Relaxed structures from a DFT study of these cases:
- a 2-atom In cluster on Si(111), with one H on each top Si atom
- a single In adatom on Si(111), with one H on each top Si atom
- a 3-atom In cluster on Si(111), with one H on each top Si atom
- a 4-atom In cluster on Si(111), with one H on each top Si atom
- a 5-atom In cluster on Si(111), with one H on each top Si atom
- a 6-atom In cluster on Si(111), with one H on each top Si atom

They can include metastable forms and reference structures, such as a clean host or a free molecule. Learned potentials proposed many of the starting structures, and made any amorphous part.

A slab (H18In4Si54), relaxed in r2SCAN+rVV10 with the first 27 atoms held:
76
Lattice="11.531 0 0 -5.7655 9.9861 0 0 0 28.5" pbc="T T F"
H 1.922 1.11 2
H 5.766 1.11 2
H 9.609 1.11 2
H 0 4.438 2
H 3.844 4.438 2
H 7.687 4.438 2
H -1.922 7.767 2
H 1.922 7.767 2
H 5.766 7.767 2
Si 1.922 1.11 3.496
Si 5.766 1.11 3.496
Si 9.609 1.11 3.496
Si 0 4.438 3.496
Si 3.844 4.438 3.496
Si 7.687 4.438 3.496
Si -1.922 7.767 3.496
Si 1.922 7.767 3.496
Si 5.766 7.767 3.496
Si 0 0 4.28
Si 3.844 0 4.28
Si 7.687 0 4.28
Si -1.922 3.329 4.28
Si 1.922 3.329 4.28
Si 5.766 3.329 4.28
Si -3.844 6.657 4.28
Si 0 6.657 4.28
Si 3.844 6.657 4.28
Si -0.003 0.003 6.628
Si 3.837 0.006 6.633
Si 7.688 0.008 6.629
Si -1.924 3.335 6.631
Si 1.917 3.333 6.635
Si 5.762 3.333 6.636
Si -0.007 6.656 6.635
Si 3.839 6.659 6.637
Si 7.686 6.658 6.638
Si -0.008 2.221 7.42
Si 3.837 2.226 7.432
Si 7.684 2.228 7.428
Si -1.928 5.549 7.446
Si 1.914 5.553 7.435
Si 5.76 5.553 7.438
Si -3.852 8.881 7.427
Si -0.003 8.884 7.404
Si 3.839 8.883 7.422
Si -0.019 2.226 9.77
Si 3.821 2.235 9.791
Si 7.684 2.237 9.784
Si -1.941 5.547 9.811
Si 1.903 5.547 9.795
Si 5.75 5.555 9.797
Si -3.871 8.885 9.781
Si -0.012 8.892 9.756
Si 3.84 8.894 9.777
Si 1.897 1.119 10.547
Si 5.753 1.119 10.518
Si -1.933 7.789 10.502
Si 1.904 7.786 10.508
Si 9.594 1.122 10.563
Si -0.018 4.434 10.567
Si 7.661 4.446 10.586
Si 3.826 4.452 10.575
Si 5.744 7.774 10.571
H 5.742 1.137 12.036
H 1.933 7.82 12.025
H -1.884 7.949 12.032
H 1.893 1.099 12.051
H 9.596 1.124 12.059
H -0.022 4.414 12.064
H 3.819 4.45 12.07
H 7.654 4.425 12.083
H 5.73 7.788 12.066
In -1.427 6.66 13.836
In -2.576 9.379 13.93
In 5.908 0.524 14.229
In 1.319 7.764 14.195

A slab (H18In4Si54), relaxed in r2SCAN+rVV10 with the first 27 atoms held:
76
Lattice="11.531 0 0 -5.7655 9.9861 0 0 0 28.5" pbc="T T F"
H 1.922 1.11 2
H 5.766 1.11 2
H 9.609 1.11 2
H 0 4.438 2
H 3.844 4.438 2
H 7.687 4.438 2
H -1.922 7.767 2
H 1.922 7.767 2
H 5.766 7.767 2
Si 1.922 1.11 3.496
Si 5.766 1.11 3.496
Si 9.609 1.11 3.496
Si 0 4.438 3.496
Si 3.844 4.438 3.496
Si 7.687 4.438 3.496
Si -1.922 7.767 3.496
Si 1.922 7.767 3.496
Si 5.766 7.767 3.496
Si 0 0 4.28
Si 3.844 0 4.28
Si 7.687 0 4.28
Si -1.922 3.329 4.28
Si 1.922 3.329 4.28
Si 5.766 3.329 4.28
Si -3.844 6.657 4.28
Si 0 6.657 4.28
Si 3.844 6.657 4.28
Si 7.685 0.001 6.639
Si 1.921 3.336 6.619
Si 5.771 3.324 6.622
Si 9.597 3.333 6.634
Si -3.847 6.665 6.637
Si -0.004 6.662 6.637
Si 3.847 6.659 6.633
Si -5.762 9.98 6.635
Si -1.926 9.979 6.633
Si -0.004 2.225 7.391
Si 3.839 2.222 7.387
Si 7.68 2.217 7.447
Si 5.764 5.537 7.412
Si -1.929 5.553 7.43
Si 1.919 5.553 7.418
Si -0.002 8.882 7.445
Si 3.84 8.88 7.435
Si -3.845 8.883 7.458
Si 0.008 2.235 9.732
Si 3.835 2.226 9.724
Si 7.683 2.205 9.818
Si 1.923 5.539 9.771
Si 5.762 5.536 9.756
Si -1.936 5.553 9.787
Si 3.886 8.835 9.792
Si -3.883 8.862 9.829
Si -0.01 8.88 9.812
Si 1.919 1.131 10.521
Si 9.637 1.093 10.503
Si -0.012 4.442 10.537
Si 3.842 4.43 10.535
Si 1.926 7.76 10.54
Si 5.726 1.124 10.554
Si 7.676 4.436 10.557
Si 5.765 7.699 10.631
Si -1.94 7.77 10.572
H 9.986 1.082 12.007
H 5.598 1.183 12.039
H 1.953 1.331 12.023
H -0.004 4.409 12.034
H 3.839 4.41 12.031
H 1.95 7.683 12.045
H 7.665 4.457 12.055
H -1.929 7.751 12.069
H -4.76 9.328 12.813
In 5.483 7.9 13.234
In 8.37 0.114 13.259
In 0.423 0.765 14.01
In 4.364 9.085 15.77

A slab (H18In4Si54), relaxed in r2SCAN+rVV10 with the first 27 atoms held:
76
Lattice="11.531 0 0 -5.7655 9.9861 0 0 0 28.5" pbc="T T F"
H 1.922 1.11 2
H 5.766 1.11 2
H 9.609 1.11 2
H 0 4.438 2
H 3.844 4.438 2
H 7.687 4.438 2
H -1.922 7.767 2
H 1.922 7.767 2
H 5.766 7.767 2
Si 1.922 1.11 3.496
Si 5.766 1.11 3.496
Si 9.609 1.11 3.496
Si 0 4.438 3.496
Si 3.844 4.438 3.496
Si 7.687 4.438 3.496
Si -1.922 7.767 3.496
Si 1.922 7.767 3.496
Si 5.766 7.767 3.496
Si 0 0 4.28
Si 3.844 0 4.28
Si 7.687 0 4.28
Si -1.922 3.329 4.28
Si 1.922 3.329 4.28
Si 5.766 3.329 4.28
Si -3.844 6.657 4.28
Si 0 6.657 4.28
Si 3.844 6.657 4.28
Si 7.688 -0.001 6.631
Si -1.927 3.335 6.625
Si 1.924 3.332 6.624
Si 5.768 3.334 6.623
Si -3.845 6.661 6.629
Si -0.002 6.66 6.629
Si 3.847 6.659 6.629
Si -1.924 9.984 6.629
Si 5.766 9.983 6.629
Si -0.003 2.224 7.388
Si 3.848 2.221 7.398
Si 7.686 2.221 7.409
Si 5.767 5.548 7.42
Si -1.924 5.552 7.419
Si 1.922 5.551 7.408
Si -3.846 8.877 7.428
Si -0.001 8.879 7.419
Si 3.845 8.876 7.421
Si 0.003 2.229 9.734
Si 3.863 2.225 9.741
Si 7.681 2.229 9.76
Si -1.929 5.557 9.773
Si 1.93 5.558 9.755
Si 5.772 5.553 9.773
Si -3.844 8.871 9.786
Si 0.002 8.881 9.771
Si 3.847 8.868 9.777
Si 1.928 1.126 10.458
Si 5.77 1.111 10.538
Si 9.618 1.118 10.479
Si 0.005 4.441 10.489
Si 3.844 4.436 10.511
Si 7.69 4.439 10.543
Si -1.914 7.774 10.546
Si 1.919 7.769 10.54
Si 5.766 7.766 10.554
H 5.763 1.129 12.032
H 9.59 1.162 12
H 1.911 1.36 11.976
H 3.807 4.397 12.028
H 7.697 4.43 12.038
H 0.072 4.456 12.013
H 1.91 7.746 12.034
H -1.915 7.778 12.041
H 5.765 7.756 12.049
In 1.82 0.305 13.857
In 2.522 3.188 13.923
In 10.445 0.985 14.05
In -0.346 3.863 14.154

A slab (H18In4Si54), relaxed in r2SCAN+rVV10 with the first 27 atoms held:
76
Lattice="11.531 0 0 -5.7655 9.9861 0 0 0 28.5" pbc="T T F"
H 1.922 1.11 2
H 5.766 1.11 2
H 9.609 1.11 2
H 0 4.438 2
H 3.844 4.438 2
H 7.687 4.438 2
H -1.922 7.767 2
H 1.922 7.767 2
H 5.766 7.767 2
Si 1.922 1.11 3.496
Si 5.766 1.11 3.496
Si 9.609 1.11 3.496
Si 0 4.438 3.496
Si 3.844 4.438 3.496
Si 7.687 4.438 3.496
Si -1.922 7.767 3.496
Si 1.922 7.767 3.496
Si 5.766 7.767 3.496
Si 0 0 4.28
Si 3.844 0 4.28
Si 7.687 0 4.28
Si -1.922 3.329 4.28
Si 1.922 3.329 4.28
Si 5.766 3.329 4.28
Si -3.844 6.657 4.28
Si 0 6.657 4.28
Si 3.844 6.657 4.28
Si 0.002 0.002 6.62
Si 3.838 0.006 6.621
Si 7.691 0.004 6.624
Si -1.918 3.33 6.628
Si 1.922 3.334 6.627
Si 5.765 3.331 6.629
Si -3.842 6.655 6.63
Si 0.003 6.654 6.629
Si 3.84 6.654 6.631
Si 0.004 2.217 7.408
Si 3.842 2.223 7.412
Si 7.689 2.222 7.412
Si -1.919 5.547 7.421
Si 1.921 5.548 7.438
Si 5.765 5.549 7.42
Si -3.845 8.878 7.404
Si -0.001 8.882 7.381
Si 3.848 8.877 7.402
Si 0.004 8.886 9.722
Si 3.862 8.88 9.746
Si 0.007 2.22 9.755
Si 3.837 2.227 9.763
Si 7.697 2.227 9.763
Si -1.916 5.538 9.775
Si 1.924 5.545 9.802
Si 5.769 5.549 9.772
Si -3.849 8.885 9.752
Si 1.925 1.11 10.532
Si 5.767 1.108 10.484
Si 9.617 1.107 10.51
Si 0 4.427 10.546
Si 3.856 4.438 10.55
Si 7.689 4.441 10.542
Si -1.91 7.778 10.47
Si 1.923 7.79 10.469
Si 5.773 7.766 10.536
H 1.927 1.106 12.027
H 5.812 1.107 12.009
H 9.601 1.075 12.019
H -0.009 4.398 12.041
H 3.869 4.413 12.044
H 7.691 4.434 12.037
H -1.945 7.848 11.99
H 5.776 7.784 12.03
H 1.871 8.051 11.993
In 1.655 6.795 13.774
In 2.433 9.64 13.922
In -1.23 7.552 14.046
In 5.357 0.436 14.137

A slab (H18In4Si54, net moment 2 μB), relaxed in r2SCAN+rVV10 with the first 27 atoms held:
76
Lattice="11.531 0 0 -5.7655 9.9861 0 0 0 28.5" pbc="T T F"
H 1.922 1.11 2
H 5.766 1.11 2
H 9.609 1.11 2
H 0 4.438 2
H 3.844 4.438 2
H 7.687 4.438 2
H -1.922 7.767 2
H 1.922 7.767 2
H 5.766 7.767 2
Si 1.922 1.11 3.496
Si 5.766 1.11 3.496
Si 9.609 1.11 3.496
Si 0 4.438 3.496
Si 3.844 4.438 3.496
Si 7.687 4.438 3.496
Si -1.922 7.767 3.496
Si 1.922 7.767 3.496
Si 5.766 7.767 3.496
Si 0 0 4.28
Si 3.844 0 4.28
Si 7.687 0 4.28
Si -1.922 3.329 4.28
Si 1.922 3.329 4.28
Si 5.766 3.329 4.28
Si -3.844 6.657 4.28
Si 0 6.657 4.28
Si 3.844 6.657 4.28
Si 7.688 0.003 6.643
Si 1.922 3.322 6.608
Si 5.772 3.329 6.636
Si 9.604 3.329 6.636
Si -3.843 6.659 6.63
Si -0.004 6.668 6.618
Si 3.849 6.668 6.618
Si -1.917 9.982 6.632
Si 5.761 9.982 6.632
Si 1.922 5.546 7.337
Si 0.002 2.22 7.394
Si 3.842 2.22 7.395
Si -1.918 5.552 7.412
Si 5.762 5.552 7.411
Si -3.843 8.878 7.416
Si 0.004 8.876 7.438
Si 3.841 8.877 7.438
Si 7.688 2.22 7.458
Si 0.012 2.235 9.737
Si 3.833 2.235 9.738
Si 1.923 5.559 9.652
Si 7.688 2.24 9.835
Si -1.902 5.564 9.764
Si 5.748 5.564 9.763
Si -3.843 8.883 9.768
Si 0.009 8.879 9.805
Si 3.837 8.879 9.806
Si 1.922 1.121 10.515
Si 5.743 1.123 10.538
Si 9.633 1.123 10.539
Si 0.037 4.457 10.482
Si 3.808 4.458 10.482
Si 7.688 4.483 10.515
Si 1.923 7.729 10.531
Si -1.924 7.775 10.542
Si 5.769 7.775 10.542
H 1.922 1.139 12.012
H 5.575 1.308 12.043
H 9.806 1.32 12.043
H 0.126 4.491 11.976
H 3.72 4.493 11.975
H 7.686 4.611 12.035
H 1.923 7.489 12.003
H -1.937 7.759 12.039
H 5.783 7.759 12.039
In 7.696 0.413 12.961
In 6.037 3.462 13.626
In 9.33 3.472 13.626
In 7.687 2.042 15.574

A slab (H18In4Si54), relaxed in r2SCAN+rVV10 with the first 27 atoms held:
76
Lattice="11.531 0 0 -5.7655 9.9861 0 0 0 28.5" pbc="T T F"
H 1.922 1.11 2
H 5.766 1.11 2
H 9.609 1.11 2
H 0 4.438 2
H 3.844 4.438 2
H 7.687 4.438 2
H -1.922 7.767 2
H 1.922 7.767 2
H 5.766 7.767 2
Si 1.922 1.11 3.496
Si 5.766 1.11 3.496
Si 9.609 1.11 3.496
Si 0 4.438 3.496
Si 3.844 4.438 3.496
Si 7.687 4.438 3.496
Si -1.922 7.767 3.496
Si 1.922 7.767 3.496
Si 5.766 7.767 3.496
Si 0 0 4.28
Si 3.844 0 4.28
Si 7.687 0 4.28
Si -1.922 3.329 4.28
Si 1.922 3.329 4.28
Si 5.766 3.329 4.28
Si -3.844 6.657 4.28
Si 0 6.657 4.28
Si 3.844 6.657 4.28
Si 3.845 0.001 6.627
Si 7.686 0.005 6.628
Si 1.923 3.324 6.625
Si 5.765 3.324 6.627
Si 9.603 3.327 6.628
Si -3.844 6.657 6.632
Si 0 6.656 6.627
Si 3.846 6.658 6.632
Si 5.765 9.983 6.634
Si -0.003 2.22 7.405
Si 3.842 2.218 7.411
Si 7.686 2.221 7.422
Si -1.92 5.546 7.414
Si 1.922 5.543 7.405
Si 5.766 5.542 7.412
Si -3.84 8.876 7.42
Si 0.001 8.874 7.403
Si 3.839 8.878 7.422
Si 0.006 8.932 9.743
Si -0.006 2.22 9.759
Si 3.895 2.187 9.763
Si 7.64 2.199 9.773
Si -1.926 5.537 9.769
Si 1.926 5.532 9.757
Si 5.777 5.54 9.765
Si -3.845 8.87 9.781
Si 3.85 8.873 9.783
Si 1.934 1.123 10.491
Si 9.589 1.122 10.509
Si 0.001 4.436 10.527
Si 3.854 4.415 10.498
Si 7.688 4.419 10.534
Si -1.89 7.774 10.488
Si 1.901 7.764 10.482
Si 5.767 7.752 10.545
Si 5.768 1.101 10.668
H 1.901 1.131 12.006
H 9.614 1.121 12.021
H 0.009 4.431 12.024
H 3.849 4.409 12.01
H 7.686 4.433 12.031
H 1.91 7.71 11.999
H 5.767 7.733 12.04
H -1.883 7.77 12.008
In 5.836 0.528 13.244
In 2.785 9.302 13.584
In -2.865 9.392 13.582
H 5.806 2.349 13.864
In 3.772 2.633 13.945

A slab (H18In4Si54), relaxed in PBEsol with the first 27 atoms held:
76
Lattice="11.531 0 0 -5.7655 9.9861 0 0 0 28.5" pbc="T T F"
H 1.922 1.11 2
H 5.766 1.11 2
H 9.609 1.11 2
H 0 4.438 2
H 3.844 4.438 2
H 7.687 4.438 2
H -1.922 7.767 2
H 1.922 7.767 2
H 5.766 7.767 2
Si 1.922 1.11 3.496
Si 5.766 1.11 3.496
Si 9.609 1.11 3.496
Si 0 4.438 3.496
Si 3.844 4.438 3.496
Si 7.687 4.438 3.496
Si -1.922 7.767 3.496
Si 1.922 7.767 3.496
Si 5.766 7.767 3.496
Si 0 0 4.28
Si 3.844 0 4.28
Si 7.687 0 4.28
Si -1.922 3.329 4.28
Si 1.922 3.329 4.28
Si 5.766 3.329 4.28
Si -3.844 6.657 4.28
Si 0 6.657 4.28
Si 3.844 6.657 4.28
Si 0.002 0.007 6.621
Si 3.836 0.01 6.621
Si 7.689 0.007 6.622
Si -1.918 3.331 6.629
Si 1.918 3.333 6.628
Si 5.763 3.332 6.628
Si -3.844 6.657 6.629
Si 0.001 6.656 6.627
Si 3.837 6.655 6.629
Si 0 2.221 7.417
Si 3.841 2.225 7.412
Si 7.687 2.224 7.408
Si -1.92 5.549 7.415
Si 1.917 5.549 7.43
Si 5.762 5.551 7.413
Si -3.846 8.88 7.399
Si -0.005 8.885 7.374
Si 3.846 8.881 7.389
Si -3.852 8.889 9.748
Si 0 8.891 9.717
Si 3.863 8.882 9.729
Si 0.002 2.225 9.771
Si 3.836 2.232 9.764
Si 7.695 2.23 9.758
Si -1.918 5.541 9.768
Si 1.92 5.549 9.789
Si 5.766 5.553 9.764
Si 1.922 7.793 10.441
Si 1.924 1.113 10.529
Si 5.765 1.111 10.483
Si 9.608 1.103 10.508
Si -0.001 4.44 10.546
Si 3.849 4.447 10.541
Si 7.685 4.445 10.529
Si -1.912 7.779 10.462
Si 5.768 7.771 10.524
H 9.552 1.029 12.038
H 1.941 1.098 12.037
H 5.859 1.104 12.032
H 3.846 4.441 12.05
H 7.689 4.442 12.036
H 5.759 7.791 12.03
H -1.968 7.854 12.004
H 1.877 8.116 11.98
H 0.004 4.458 12.058
In 1.712 6.798 13.661
In 2.424 9.675 13.764
In -1.174 7.488 13.976
In 5.339 0.377 14.072

A slab (H18In4Si54), relaxed in rev-vdW-DF2 with the first 27 atoms held:
76
Lattice="11.531 0 0 -5.7655 9.9861 0 0 0 28.5" pbc="T T F"
H 1.922 1.11 2
H 5.766 1.11 2
H 9.609 1.11 2
H 0 4.438 2
H 3.844 4.438 2
H 7.687 4.438 2
H -1.922 7.767 2
H 1.922 7.767 2
H 5.766 7.767 2
Si 1.922 1.11 3.496
Si 5.766 1.11 3.496
Si 9.609 1.11 3.496
Si 0 4.438 3.496
Si 3.844 4.438 3.496
Si 7.687 4.438 3.496
Si -1.922 7.767 3.496
Si 1.922 7.767 3.496
Si 5.766 7.767 3.496
Si 0 0 4.28
Si 3.844 0 4.28
Si 7.687 0 4.28
Si -1.922 3.329 4.28
Si 1.922 3.329 4.28
Si 5.766 3.329 4.28
Si -3.844 6.657 4.28
Si 0 6.657 4.28
Si 3.844 6.657 4.28
Si 0.001 0.004 6.631
Si 3.838 0.008 6.632
Si 7.692 0.007 6.633
Si -1.918 3.333 6.638
Si 1.92 3.336 6.638
Si 5.764 3.333 6.639
Si -3.843 6.657 6.64
Si 0.002 6.655 6.638
Si 3.84 6.656 6.641
Si 0.002 2.22 7.428
Si 3.841 2.224 7.431
Si 7.689 2.225 7.428
Si -1.92 5.549 7.438
Si 5.764 5.551 7.439
Si -3.846 8.88 7.423
Si -0.001 8.884 7.398
Si 3.847 8.879 7.419
Si 1.919 5.55 7.455
Si 0.006 8.889 9.747
Si 0.006 2.223 9.786
Si 3.837 2.23 9.792
Si 7.697 2.231 9.787
Si -1.917 5.542 9.802
Si 1.922 5.548 9.827
Si 5.768 5.553 9.801
Si -3.85 8.889 9.78
Si 3.86 8.882 9.772
Si 5.767 1.112 10.518
Si 9.614 1.11 10.544
Si -1.91 7.782 10.503
Si 1.922 7.793 10.511
Si 1.923 1.114 10.568
Si -0.001 4.431 10.581
Si 3.853 4.442 10.584
Si 7.688 4.445 10.577
Si 5.771 7.771 10.57
H -1.936 7.863 12.03
H 1.89 8.045 12.045
H 1.927 1.111 12.075
H 5.83 1.098 12.052
H 9.591 1.078 12.065
H -0.01 4.412 12.088
H 3.861 4.422 12.091
H 7.692 4.438 12.083
H 5.771 7.79 12.076
In 1.665 6.82 13.901
In 2.353 9.762 14.028
In -1.317 7.487 14.147
In 5.176 0.474 14.212

A slab (H18In4Si54, net moment 2 μB), relaxed in PBEsol with the first 27 atoms held:
76
Lattice="11.531 0 0 -5.7655 9.9861 0 0 0 28.5" pbc="T T F"
H 1.922 1.11 2
H 5.766 1.11 2
H 9.609 1.11 2
H 0 4.438 2
H 3.844 4.438 2
H 7.687 4.438 2
H -1.922 7.767 2
H 1.922 7.767 2
H 5.766 7.767 2
Si 1.922 1.11 3.496
Si 5.766 1.11 3.496
Si 9.609 1.11 3.496
Si 0 4.438 3.496
Si 3.844 4.438 3.496
Si 7.687 4.438 3.496
Si -1.922 7.767 3.496
Si 1.922 7.767 3.496
Si 5.766 7.767 3.496
Si 0 0 4.28
Si 3.844 0 4.28
Si 7.687 0 4.28
Si -1.922 3.329 4.28
Si 1.922 3.329 4.28
Si 5.766 3.329 4.28
Si -3.844 6.657 4.28
Si 0 6.657 4.28
Si 3.844 6.657 4.28
Si 7.688 0.006 6.641
Si 1.922 3.325 6.607
Si 5.774 3.329 6.634
Si 9.601 3.329 6.634
Si -3.844 6.66 6.627
Si -0.002 6.666 6.614
Si 3.846 6.666 6.614
Si -1.916 9.983 6.628
Si 5.76 9.983 6.628
Si 1.922 5.547 7.34
Si 0.002 2.222 7.386
Si 3.842 2.222 7.386
Si -1.918 5.553 7.403
Si 5.761 5.553 7.403
Si -3.844 8.88 7.407
Si 0.004 8.874 7.425
Si 3.84 8.874 7.425
Si 7.687 2.223 7.466
Si 0.011 2.238 9.726
Si 3.832 2.238 9.725
Si 1.922 5.569 9.662
Si 7.687 2.243 9.846
Si -1.903 5.567 9.752
Si 5.746 5.567 9.752
Si -3.844 8.886 9.754
Si 0.007 8.877 9.786
Si 3.837 8.877 9.787
Si 1.922 1.123 10.499
Si 5.738 1.117 10.517
Si 9.636 1.117 10.518
Si 0.031 4.458 10.478
Si 3.812 4.458 10.478
Si 7.687 4.488 10.5
Si 1.922 7.746 10.533
Si -1.926 7.779 10.525
Si 5.769 7.779 10.525
H 1.922 1.14 12.008
H 5.547 1.323 12.042
H 9.828 1.325 12.043
H 0.096 4.483 11.99
H 3.747 4.483 11.989
H 7.687 4.662 12.043
H 1.922 7.541 12.025
H -1.937 7.767 12.033
H 5.781 7.767 12.034
In 7.687 0.428 12.811
In 6.027 3.467 13.341
In 9.343 3.468 13.341
In 7.686 2.14 15.379

A slab (H18In4Si54, net moment 2 μB), relaxed in rev-vdW-DF2 with the first 27 atoms held:
76
Lattice="11.531 0 0 -5.7655 9.9861 0 0 0 28.5" pbc="T T F"
H 1.922 1.11 2
H 5.766 1.11 2
H 9.609 1.11 2
H 0 4.438 2
H 3.844 4.438 2
H 7.687 4.438 2
H -1.922 7.767 2
H 1.922 7.767 2
H 5.766 7.767 2
Si 1.922 1.11 3.496
Si 5.766 1.11 3.496
Si 9.609 1.11 3.496
Si 0 4.438 3.496
Si 3.844 4.438 3.496
Si 7.687 4.438 3.496
Si -1.922 7.767 3.496
Si 1.922 7.767 3.496
Si 5.766 7.767 3.496
Si 0 0 4.28
Si 3.844 0 4.28
Si 7.687 0 4.28
Si -1.922 3.329 4.28
Si 1.922 3.329 4.28
Si 5.766 3.329 4.28
Si -3.844 6.657 4.28
Si 0 6.657 4.28
Si 3.844 6.657 4.28
Si 1.922 3.32 6.619
Si 5.77 3.331 6.643
Si 9.605 3.331 6.643
Si -3.844 6.66 6.639
Si -0.004 6.668 6.626
Si 3.848 6.668 6.626
Si -1.916 9.982 6.641
Si 5.76 9.982 6.641
Si 7.687 0.004 6.65
Si 0 2.219 7.416
Si 3.844 2.219 7.416
Si 1.922 5.545 7.354
Si -1.918 5.554 7.429
Si 5.762 5.554 7.43
Si -3.844 8.88 7.434
Si 7.687 2.224 7.467
Si 0.004 8.877 7.455
Si 3.84 8.877 7.455
Si 1.922 5.558 9.678
Si 0.008 2.232 9.769
Si 3.836 2.232 9.769
Si 7.688 2.24 9.844
Si -1.906 5.566 9.79
Si 5.75 5.566 9.79
Si -3.844 8.884 9.795
Si 0.01 8.882 9.83
Si 3.834 8.883 9.83
Si 0.035 4.457 10.514
Si 3.809 4.457 10.514
Si 7.688 4.478 10.549
Si 1.922 1.122 10.552
Si 5.751 1.127 10.569
Si 9.624 1.127 10.57
Si 1.922 7.728 10.561
Si -1.923 7.779 10.575
Si 5.766 7.779 10.575
H 0.115 4.486 12.02
H 3.729 4.486 12.021
H 1.922 7.512 12.047
H 1.922 1.137 12.06
H 5.63 1.307 12.09
H 9.745 1.311 12.091
H 7.687 4.584 12.08
H -1.935 7.768 12.084
H 5.779 7.768 12.084
In 7.688 0.348 13.165
In 5.968 3.529 13.706
In 9.404 3.534 13.702
In 7.69 2.195 15.732

A slab (H18In5Si54, net moment 1 μB), relaxed in r2SCAN+rVV10 with the first 27 atoms held:
77
Lattice="11.531 0 0 -5.7655 9.9861 0 0 0 28.5" pbc="T T F"
H 1.922 1.11 2
H 5.766 1.11 2
H 9.609 1.11 2
H 0 4.438 2
H 3.844 4.438 2
H 7.687 4.438 2
H -1.922 7.767 2
H 1.922 7.767 2
H 5.766 7.767 2
Si 1.922 1.11 3.496
Si 5.766 1.11 3.496
Si 9.609 1.11 3.496
Si 0 4.438 3.496
Si 3.844 4.438 3.496
Si 7.687 4.438 3.496
Si -1.922 7.767 3.496
Si 1.922 7.767 3.496
Si 5.766 7.767 3.496
Si 0 0 4.28
Si 3.844 0 4.28
Si 7.687 0 4.28
Si -1.922 3.329 4.28
Si 1.922 3.329 4.28
Si 5.766 3.329 4.28
Si -3.844 6.657 4.28
Si 0 6.657 4.28
Si 3.844 6.657 4.28
Si 3.84 0.002 6.633
Si 7.684 0.002 6.635
Si 11.528 0 6.627
Si -1.922 3.328 6.631
Si 1.922 3.329 6.631
Si 5.763 3.33 6.636
Si 0 6.66 6.634
Si 3.839 6.658 6.636
Si 7.684 6.659 6.634
Si -0.001 2.219 7.419
Si 3.839 2.221 7.431
Si 7.685 2.224 7.429
Si -1.924 5.549 7.418
Si 1.915 5.546 7.431
Si 5.76 5.551 7.43
Si -3.851 8.881 7.422
Si -0.006 8.881 7.429
Si 3.841 8.881 7.422
Si -0.004 2.216 9.771
Si 3.835 2.224 9.787
Si 7.686 2.225 9.787
Si 1.915 5.543 9.789
Si -1.924 5.556 9.768
Si 5.75 5.56 9.789
Si -3.856 8.884 9.773
Si -0.01 8.882 9.786
Si 3.842 8.883 9.775
Si 5.759 1.117 10.545
Si 9.606 1.115 10.547
Si -0.018 4.433 10.542
Si 7.681 4.454 10.533
Si -1.94 7.772 10.531
Si 1.918 7.772 10.52
Si 1.913 1.113 10.555
Si 3.835 4.44 10.566
Si 5.758 7.778 10.559
H 9.605 1.121 12.046
H -0.047 4.426 12.048
H 7.7 4.466 12.041
H -1.968 7.77 12.035
H 1.93 7.767 12.028
H 1.905 1.111 12.052
H 5.759 1.12 12.056
H 3.831 4.443 12.062
H 5.756 7.785 12.055
In -2.276 4.324 14.291
In 7.164 0.664 14.381
In -0.766 7.087 14.366
In 2.079 7.758 14.386
In -1.465 9.892 14.555

A slab (H18In5Si54, net moment 1 μB), relaxed in r2SCAN+rVV10 with the first 27 atoms held:
77
Lattice="11.531 0 0 -5.7655 9.9861 0 0 0 28.5" pbc="T T F"
H 1.922 1.11 2
H 5.766 1.11 2
H 9.609 1.11 2
H 0 4.438 2
H 3.844 4.438 2
H 7.687 4.438 2
H -1.922 7.767 2
H 1.922 7.767 2
H 5.766 7.767 2
Si 1.922 1.11 3.496
Si 5.766 1.11 3.496
Si 9.609 1.11 3.496
Si 0 4.438 3.496
Si 3.844 4.438 3.496
Si 7.687 4.438 3.496
Si -1.922 7.767 3.496
Si 1.922 7.767 3.496
Si 5.766 7.767 3.496
Si 0 0 4.28
Si 3.844 0 4.28
Si 7.687 0 4.28
Si -1.922 3.329 4.28
Si 1.922 3.329 4.28
Si 5.766 3.329 4.28
Si -3.844 6.657 4.28
Si 0 6.657 4.28
Si 3.844 6.657 4.28
Si 7.679 0.001 6.638
Si 1.92 3.33 6.632
Si 5.764 3.332 6.637
Si 9.603 3.336 6.637
Si -0.01 6.662 6.64
Si 3.84 6.655 6.635
Si 7.687 6.653 6.636
Si -1.917 9.985 6.631
Si 5.761 9.985 6.614
Si -0.007 2.214 7.4
Si 3.84 2.218 7.423
Si 7.682 2.222 7.435
Si 1.909 5.552 7.428
Si 5.76 5.552 7.438
Si -3.851 8.883 7.392
Si 3.842 8.88 7.408
Si -1.927 5.552 7.461
Si -0.006 8.877 7.456
Si -0.008 2.202 9.742
Si -3.854 8.887 9.729
Si 3.833 2.209 9.778
Si 7.68 2.223 9.794
Si -1.93 5.556 9.834
Si 1.9 5.554 9.794
Si 5.764 5.562 9.8
Si -0.014 8.881 9.829
Si 3.852 8.885 9.754
Si 1.903 1.106 10.536
Si 9.603 1.111 10.55
Si -0.009 4.401 10.543
Si 3.826 4.441 10.508
Si 1.939 7.784 10.54
Si 5.769 7.792 10.54
Si 5.756 1.123 10.575
Si 7.672 4.438 10.579
Si -1.963 7.792 10.572
H 1.884 1.102 12.034
H 9.627 1.103 12.046
H 0.039 4.233 12.043
H 3.753 4.376 12.022
H 5.782 7.826 12.036
H 5.744 1.142 12.071
H 7.658 4.432 12.076
H 2.096 7.841 12.053
H -2.12 7.888 12.054
In 0.226 6.531 13.283
In 4.446 5.091 14.084
In 3.198 7.748 14.296
In 1.837 3.77 14.522
In 1.227 6.255 15.922
